Relaxed structures: P63/m Nb3Se4(11-20) on Fm-3m Cu(110)

1 cell of Nb3Se4(11-20) on 7 of Cu(110), with [0001] along [001]; the film is strained by +2.9% and +1.4% in the plane and −1.4% along its normal. The learned potential PET-MAD placed the film on the substrate, for up to three pairs of terminations. DFT then relaxed up to 6 Å on each side of the interface, with the rest of the substrate held and the rest of the film rigid, and the same atoms of each slab alone.

The interface (70 Cu, 18 Nb and 24 Se atoms), relaxed in r2SCAN+rVV10:
112
Lattice="0 3.5694 0 -17.6675 0 0 0 0 40.32" pbc="T T F"
Cu -16.402 1.783 6.622
Cu -13.878 1.783 6.622
Cu -11.354 1.783 6.622
Cu -8.83 1.783 6.622
Cu -6.306 1.783 6.622
Cu -3.782 1.783 6.622
Cu -1.258 1.783 6.622
Cu -17.663 3.568 7.757
Cu -15.14 3.568 7.757
Cu -12.616 3.568 7.757
Cu -10.092 3.568 7.757
Cu -7.568 3.568 7.757
Cu -5.044 3.568 7.757
Cu -2.52 3.568 7.757
Cu -16.401 1.785 9.055
Cu -13.877 1.785 9.055
Cu -11.353 1.785 9.055
Cu -8.829 1.785 9.055
Cu -6.305 1.785 9.055
Cu -3.781 1.785 9.055
Cu -1.257 1.785 9.055
Cu -15.142 0 10.29
Cu -12.618 0 10.29
Cu -10.094 0 10.29
Cu -7.57 0 10.29
Cu -5.046 0 10.29
Cu -2.523 0 10.29
Cu 0.001 0 10.29
Cu -16.406 1.785 11.528
Cu -13.882 1.785 11.528
Cu -11.358 1.785 11.528
Cu -8.834 1.785 11.528
Cu -6.31 1.785 11.528
Cu -3.786 1.785 11.528
Cu -1.262 1.785 11.528
Cu -12.622 0 12.739
Cu -10.076 0 12.745
Cu -15.15 0 12.807
Cu -7.559 0 12.834
Cu -5.066 0 12.824
Cu -2.538 0 12.776
Cu -0.001 0 12.794
Cu -13.901 1.785 14.021
Cu -11.346 1.785 13.975
Cu -3.816 1.785 14.041
Cu -1.267 1.785 14.015
Cu -16.412 1.785 14.062
Cu -8.796 1.785 14.062
Cu -6.316 1.785 14.134
Cu -12.632 0 15.162
Cu -10.074 0 15.171
Cu -2.537 0 15.244
Cu -0.006 0 15.299
Cu -15.182 0 15.351
Cu -7.552 0 15.439
Cu -5.064 0 15.395
Cu -11.371 1.785 16.438
Cu -14.008 1.785 16.53
Cu -3.789 1.785 16.547
Cu -1.246 1.785 16.526
Cu -16.437 1.785 16.649
Cu -8.741 1.784 16.646
Cu -6.274 1.784 16.78
Cu -12.842 0 17.492
Cu -10.012 3.569 17.516
Cu -2.477 0 17.628
Cu -0.023 0 17.761
Cu -15.22 0 17.974
Cu -4.993 0 17.955
Cu -7.516 3.569 18.12
Se -11.498 3.568 19.27
Nb -9.64 1.783 19.554
Se -3.052 3.566 19.847
Nb -13.236 1.782 20.161
Se -15.148 3.567 20.511
Se -8.056 3.568 20.501
Nb -5.471 3.567 20.724
Nb -3.407 1.781 21.648
Se -0.551 1.778 21.722
Se -11.313 1.786 21.926
Nb -13.186 3.569 22.345
Se -5.84 1.782 22.528
Nb -16.802 3.563 22.977
Se -14.822 1.778 23.63
Se -2.977 3.566 23.678
Nb -0.975 1.775 24.316
Se -11.929 0.025 24.759
Nb -4.602 1.786 25
Se -17.201 3.554 25.545
Se -6.39 3.567 25.622
Nb -14.362 3.551 25.66
Nb -12.279 1.809 26.607
Se -2.584 1.795 26.64
Se -9.433 1.804 26.72
Nb -4.374 0.008 27.264
Se -14.711 1.763 27.507
Nb -7.985 0.019 27.937
Se -11.826 0.015 28.65
Se -5.957 1.796 28.627
Nb -9.816 1.804 29.297
Se -2.96 0.009 29.647
Nb -13.505 1.791 29.905
Se -15.411 0.004 30.338
Se -8.357 0.02 30.513
Nb -5.378 0.013 30.647
Nb -3.288 1.795 31.439
Se -11.646 1.798 31.744
Nb -13.518 0.014 32.101
Se -5.572 1.798 32.515
Se -0.76 1.793 32.453
Nb -16.533 0.01 32.575
Se -14.985 1.789 33.741

The strained slab of P63/m Nb3Se4(11-20) alone (18 Nb and 24 Se atoms), relaxed in r2SCAN+rVV10:
42
Lattice="0 3.5694 0 -17.6675 0 0 0 0 28.8" pbc="T T F"
Se -11.542 3.568 6.804
Nb -10.008 1.783 7.95
Se -8.127 3.568 7.985
Se -3.402 3.565 8.039
Nb -13.054 1.777 8.424
Se -14.93 3.561 8.726
Nb -5.682 3.566 9.111
Nb -3.591 1.78 9.901
Se -0.582 1.776 9.981
Se -11.16 1.785 10.184
Nb -13.077 3.569 10.579
Se -6.019 1.781 10.895
Nb -16.805 3.561 11.223
Se -14.798 1.776 11.862
Se -3.007 3.565 11.902
Nb -0.976 1.774 12.568
Se -11.928 0.024 13.016
Nb -4.6 1.785 13.257
Se -17.2 3.553 13.801
Nb -14.361 3.55 13.917
Se -6.388 3.565 13.879
Nb -12.278 1.808 14.864
Se -2.583 1.794 14.896
Se -9.432 1.803 14.977
Nb -4.372 0.007 15.521
Se -14.71 1.762 15.764
Nb -7.984 0.018 16.194
Se -11.825 0.014 16.907
Se -5.955 1.795 16.883
Nb -9.815 1.802 17.554
Se -2.959 0.008 17.904
Nb -13.504 1.79 18.162
Se -15.41 0.003 18.595
Se -8.356 0.018 18.77
Nb -5.376 0.012 18.903
Nb -3.287 1.793 19.696
Se -11.644 1.797 20.001
Nb -13.517 0.013 20.358
Se -0.758 1.792 20.71
Nb -16.532 0.009 20.832
Se -5.571 1.797 20.772
Se -14.983 1.788 21.997
